Relaxed structures from a DFT study of an ordered monolayer of the sulfonic acid C4H10O3S (R-SO3H → RSO3* + ½ H2, R = butyl) on bare W(110)

They can include metastable forms, forms that only their symmetry keeps from distorting, and reference structures, such as a clean host or a free molecule. Many lattices were held, and may come from another functional. Learned potentials proposed many of the starting structures, and made any amorphous part.

A slab (4 C, 9 H, 3 O, 1 S and 12 W atoms), relaxed in rev-vdW-DF2 with the first 6 atoms held:
29
Lattice="0.9126 5.1624 0 -3.6504 2.5812 0 0 0 36" pbc="T T F"
W -1.825 1.291 1
W -2.738 3.872 1
W 0 3.872 1
W 0 0 3.235
W -0.913 2.581 3.235
W -1.825 5.162 3.235
W -2.737 3.871 5.491
W 0.002 3.873 5.479
W -0.913 6.45 5.479
W -3.646 2.59 7.697
W -0.904 2.576 7.666
W -1.832 5.156 7.698
O -0.993 2.64 9.896
O -3.451 2.814 9.923
O -1.983 4.898 9.922
S -2.161 3.463 10.291
C -2.154 3.446 12.073
H -0.01 3.706 12.162
H -2.223 2.377 12.337
H -3.087 3.942 12.386
H -0.93 5.185 12.427
C -0.911 4.106 12.664
C -0.828 3.886 14.178
H -0.811 2.8 14.387
H -2.322 6.731 14.377
H -0.522 0.473 14.64
H -1.748 4.269 14.659
C 0.395 4.546 14.81
H 0.432 4.378 15.898

A slab (4 C, 9 H, 3 O, 1 S and 12 W atoms), relaxed in rev-vdW-DF2 with the first 6 atoms held:
29
Lattice="0.9126 5.1624 0 -3.6504 2.5812 0 0 0 36" pbc="T T F"
W -1.825 1.291 1
W -2.738 3.872 1
W 0 3.872 1
W 0 0 3.235
W -0.913 2.581 3.235
W -1.825 5.162 3.235
W -1.823 1.292 5.479
W -2.739 3.87 5.478
W 0 3.871 5.49
W -0.909 2.59 7.697
W -1.818 5.156 7.666
W 0.905 5.156 7.697
O -0.716 2.82 9.921
O 0.757 4.902 9.913
O -1.908 5.226 9.905
S 0.575 3.471 10.29
C 0.583 3.49 12.073
H -2.562 3.973 12.159
H -2.1 6.53 12.335
H -0.219 4.184 12.373
H -0.605 1.735 12.487
C -3.231 4.681 12.681
C -2.934 4.69 14.183
H -1.896 5.04 14.343
H -2.462 2.567 14.366
H -0.507 0.387 14.724
H 0.069 2.849 14.688
C -3.118 3.32 14.833
H -2.887 3.347 15.909

A slab (4 C, 9 H, 3 O, 1 S and 12 W atoms), relaxed in rev-vdW-DF2 with the first 6 atoms held:
29
Lattice="0.9126 5.1624 0 -3.6504 2.5812 0 0 0 36" pbc="T T F"
W -1.825 1.291 1
W -2.738 3.872 1
W 0 3.872 1
W 0 0 3.235
W -0.913 2.581 3.235
W -1.825 5.162 3.235
W -1.822 1.294 5.477
W -2.74 3.868 5.477
W 0.001 3.871 5.492
W -0.91 2.59 7.698
W -1.817 5.157 7.66
W 0.906 5.159 7.699
O -1.894 5.215 9.842
O -0.699 2.814 9.957
O 0.769 4.89 9.952
S 0.604 3.45 10.296
C -2.854 5.907 12.064
H -2.861 4.819 12.238
H -1.828 6.278 12.221
H -1.202 3.652 12.806
H -0.188 5.115 12.753
C -0.182 4.035 12.98
C 0.243 3.793 14.432
H 0.295 2.703 14.605
H -2.376 6.749 14.561
H -1.686 4.042 15.421
H -0.694 5.519 15.385
C -0.655 4.423 15.491
H -0.285 4.199 16.504

A slab (8 C, 18 H, 6 O, 2 S and 28 W atoms), relaxed in rev-vdW-DF2 with the first 14 atoms held:
62
Lattice="-9.1259 2.5812 0 -0.9126 -5.1624 0 0 0 36" pbc="T T F"
W -2.738 -3.872 1
W -9.126 -1.291 1
W -6.388 -1.291 1
W -3.65 -1.291 1
W -0.913 -1.291 1
W -7.301 1.291 1
W -4.563 1.291 1
W -7.301 -2.581 3.235
W -4.563 -2.581 3.235
W -1.825 -2.581 3.235
W -8.213 0 3.235
W -5.476 0 3.235
W -2.738 0 3.235
W 0 0 3.235
W -2.747 -3.861 5.489
W -9.127 -1.289 5.481
W -6.389 -1.29 5.487
W -3.648 -1.29 5.487
W -0.913 -1.293 5.482
W -7.293 1.28 5.487
W -4.564 1.29 5.494
W -0.912 -5.161 7.597
W -7.331 -2.579 7.694
W -4.588 -2.571 7.686
W -1.824 -2.598 7.714
W -8.215 0.019 7.71
W -5.451 -0.012 7.689
W -2.707 -0.002 7.699
O -7.505 -2.812 9.922
O -4.497 -2.677 9.9
O -5.56 0.091 9.945
O -8.037 0.29 9.944
O -2.019 -2.845 9.962
O -2.521 0.241 9.95
S -3.319 -3.481 10.322
S -6.736 0.918 10.317
C -3.389 -3.464 12.105
H -4.332 -1.527 12.139
C -6.754 0.965 12.1
H -8.76 -2.34 12.204
H -4.263 -4.089 12.349
H -8.863 1.372 12.315
H -2.48 -3.983 12.449
H -6.814 -0.088 12.424
H -5.771 1.375 12.386
H -2.595 -1.486 12.465
C -7.903 1.81 12.646
C -3.52 -2.052 12.674
C -3.811 -2.084 14.179
C -7.853 1.896 14.174
H -4.862 -0.176 14.282
H -0.719 -3.962 14.363
H -4.713 -2.697 14.36
H -7.791 -2.847 14.487
H -0.841 -0.246 14.458
H -3.124 -0.063 14.644
H -7.901 0.877 14.603
H -2.986 -2.595 14.709
C -9.898 -2.415 14.745
C -4.019 -0.692 14.773
H -9.862 -2.37 15.844
H -4.238 -0.74 15.85

A slab (8 C, 18 H, 6 O, 2 S and 28 W atoms), relaxed in rev-vdW-DF2 with the first 14 atoms held:
62
Lattice="4.563 10.3248 0 -3.6504 2.5812 0 0 0 36" pbc="T T F"
W -1.825 1.291 1
W -2.738 3.872 1
W 0 3.872 1
W -0.913 6.453 1
W 1.825 6.453 1
W 0.913 9.034 1
W 3.65 9.034 1
W 0 0 3.235
W -0.913 2.581 3.235
W -1.825 5.162 3.235
W 0.913 5.162 3.235
W 0 7.744 3.235
W 2.738 7.744 3.235
W 1.825 10.325 3.235
W -1.826 1.29 5.498
W -2.736 3.873 5.484
W 0 3.87 5.486
W -0.91 6.453 5.502
W 1.828 6.457 5.491
W 0.91 9.034 5.453
W 3.649 9.029 5.489
W 2.737 7.743 7.61
W -3.637 2.574 7.671
W -0.921 2.572 7.702
W -1.82 5.174 7.705
W 0.92 5.156 7.677
W 0.01 7.761 7.724
W 1.81 10.312 7.716
O -0.073 0.054 9.885
O 0.831 5.207 9.897
O -1.623 5.39 9.944
O 2.034 10.563 9.918
O -1.054 2.307 9.964
O -0.146 7.463 9.953
S -1.235 0.872 10.308
S -0.329 6.029 10.316
H 3.714 8.956 11.952
H 0.206 3.906 12.133
C -0.278 6.011 12.099
C 3.33 11.079 12.088
H 2.025 9.37 12.25
H 0.708 6.441 12.345
H -0.237 1.112 12.399
H -1.059 6.713 12.437
H -1.994 1.464 12.453
H -1.484 4.261 12.482
C 3.06 9.638 12.526
C -0.453 4.608 12.676
H -0.055 9.856 13.858
C 3.281 9.427 14.025
C -0.147 4.582 14.177
H 0.331 2.459 14.317
H 0.891 4.928 14.341
H 1.926 7.737 14.265
H 0.676 12.265 14.284
C 2.986 7.985 14.443
H 2.645 10.122 14.604
H -1.367 2.843 14.68
H -0.794 5.312 14.699
C -0.33 3.199 14.799
H 3.196 7.817 15.51
H -0.099 3.204 15.875

A slab (8 C, 18 H, 6 O, 2 S and 28 W atoms), relaxed in rev-vdW-DF2 with the first 14 atoms held:
62
Lattice="0 7.7436 0 -6.3882 2.5812 0 0 0 36" pbc="T T F"
W -1.825 1.291 1
W -5.476 3.872 1
W -2.738 3.872 1
W 0 3.872 1
W -3.65 6.453 1
W -0.913 6.453 1
W -4.563 9.034 1
W 0 0 3.235
W -3.65 2.581 3.235
W -0.913 2.581 3.235
W -4.563 5.162 3.235
W -1.825 5.162 3.235
W -5.476 7.744 3.235
W -2.738 7.744 3.235
W -1.825 1.296 5.511
W -5.477 3.871 5.483
W -2.738 3.866 5.512
W -0.003 3.876 5.484
W -3.636 6.451 5.474
W -0.926 6.456 5.476
W -4.56 9.031 5.486
W -5.476 7.743 7.617
W -3.645 2.605 7.721
W -0.918 2.559 7.718
W -1.814 5.139 7.709
W -4.592 5.202 7.659
W -2.749 7.769 7.706
W -6.359 10.28 7.667
O -4.537 5.228 9.839
O -0.04 7.663 9.874
O -0.965 2.204 9.977
O -3.582 2.97 10.013
O -2.072 4.984 9.951
O -2.504 7.96 9.951
S -1.171 0.772 10.328
S -3.396 4.409 10.333
H -5.897 5.876 11.671
H -3.483 6.752 11.744
H -5.483 8.31 11.851
C -1.087 0.636 12.106
C -3.48 4.621 12.112
H -1.289 7.315 12.302
H -0.034 0.838 12.358
H -3.061 1.444 12.447
H -4.174 3.854 12.493
H -2.47 4.385 12.471
C -3.9 6.05 12.485
H -1.731 2.598 12.628
C -5.413 6.259 12.584
C -5.77 7.736 12.75
C -2.037 1.564 12.843
H -0.467 5.287 12.891
H -5.801 5.675 13.442
H -3.435 6.293 13.459
H -5.266 8.18 13.627
C -2.015 1.328 14.354
H -2.337 8.036 14.57
H -0.976 1.409 14.724
H -3.952 2.25 14.76
H -2.569 3.353 14.956
C -2.907 2.315 15.109
H -2.902 2.118 16.191

A slab (4 C, 9 H, 3 O, 1 S and 16 W atoms), relaxed in rev-vdW-DF2 with the first 8 atoms held:
33
Lattice="-5.4756 0 0 -0.9126 -5.1624 0 0 0 36" pbc="T T F"
W -5.476 -3.872 1
W -2.738 -3.872 1
W -3.65 -1.291 1
W -0.913 -1.291 1
W -4.563 -2.581 3.235
W -1.825 -2.581 3.235
W -2.738 0 3.235
W 0 0 3.235
W -5.464 -3.879 5.493
W -2.736 -3.874 5.492
W -3.662 -1.281 5.485
W -0.916 -1.293 5.484
W -1.837 -2.571 7.602
W -0.91 -5.141 7.717
W -4.578 -2.579 7.701
W -2.698 -0.026 7.711
O -6.214 -4.867 9.916
O -3.74 -5.087 9.965
O -4.753 -2.825 9.969
S -4.917 -4.26 10.343
H -0.678 -1.73 11.858
C -4.995 -4.334 12.121
H -1.653 -4.046 12.117
H -4.026 -0.25 12.322
H -4.072 -3.858 12.49
C -0.785 -3.722 12.719
C -0.768 -2.2 12.853
H -2.918 -1.939 12.95
H -5.352 -1.902 13.436
C -2.029 -1.707 13.559
H -0.915 -4.167 13.723
H -2.008 -0.62 13.723
H -2.156 -2.194 14.541

A slab (4 C, 9 H, 3 O, 1 S and 16 W atoms), relaxed in rev-vdW-DF2 with the first 8 atoms held:
33
Lattice="5.4756 0 0 -1.8252 5.1624 0 0 0 36" pbc="T T F"
W 0.913 1.291 1
W 3.65 1.291 1
W 0 3.872 1
W 2.738 3.872 1
W 0 0 3.235
W 2.738 0 3.235
W -0.913 2.581 3.235
W 1.825 2.581 3.235
W 0.925 1.281 5.473
W 3.65 1.292 5.496
W 0 3.872 5.496
W 2.726 3.88 5.492
W -0.893 2.57 7.595
W 2.705 0.027 7.72
W 1.836 2.59 7.712
W 3.647 5.149 7.713
O 2.01 2.835 9.947
O 1.003 5.105 9.933
O 3.472 4.878 9.978
S 2.164 4.266 10.342
H 0.464 1.176 12.027
C 2.081 4.208 12.121
H 3.482 1.155 12.303
H 1.084 3.777 12.298
H 2.839 3.471 12.432
C 4.077 0.387 12.829
C 0.055 0.845 12.998
H -1.156 5.14 13.309
H 3.622 0.273 13.832
H -0.416 2.832 13.78
C 0.175 1.941 14.056
H 1.219 2.261 14.197
H -0.201 1.591 15.032

A slab (4 C, 9 H, 3 O, 1 S and 16 W atoms), relaxed in rev-vdW-DF2 with the first 8 atoms held:
33
Lattice="3.6504 5.1624 0 -3.6504 2.5812 0 0 0 36" pbc="T T F"
W -1.825 1.291 1
W 0.913 1.291 1
W 0 3.872 1
W 2.738 3.872 1
W 0 0 3.235
W -0.913 2.581 3.235
W 1.825 2.581 3.235
W 0.913 5.162 3.235
W -1.823 1.289 5.508
W -2.735 3.872 5.493
W -0.001 3.874 5.457
W -0.913 6.45 5.492
W -1.824 5.161 7.604
W -0.902 2.599 7.724
W 0.901 5.148 7.726
W 0.009 7.735 7.675
O -0.064 0.055 9.883
O -1.049 2.306 9.944
O 1.138 5.392 9.976
S -1.217 0.876 10.328
C -1.094 0.889 12.103
H -0.577 6.532 12.062
H 0.586 3.95 12.194
H -0.144 1.416 12.268
H -1.912 1.53 12.47
C 2.56 4.658 12.738
C 1.18 4.114 13.111
H -1.885 4.603 13.34
H 3.174 4.72 13.657
H 0.643 4.875 13.706
C 1.289 2.826 13.927
H 0.301 2.47 14.26
H 1.902 2.982 14.83
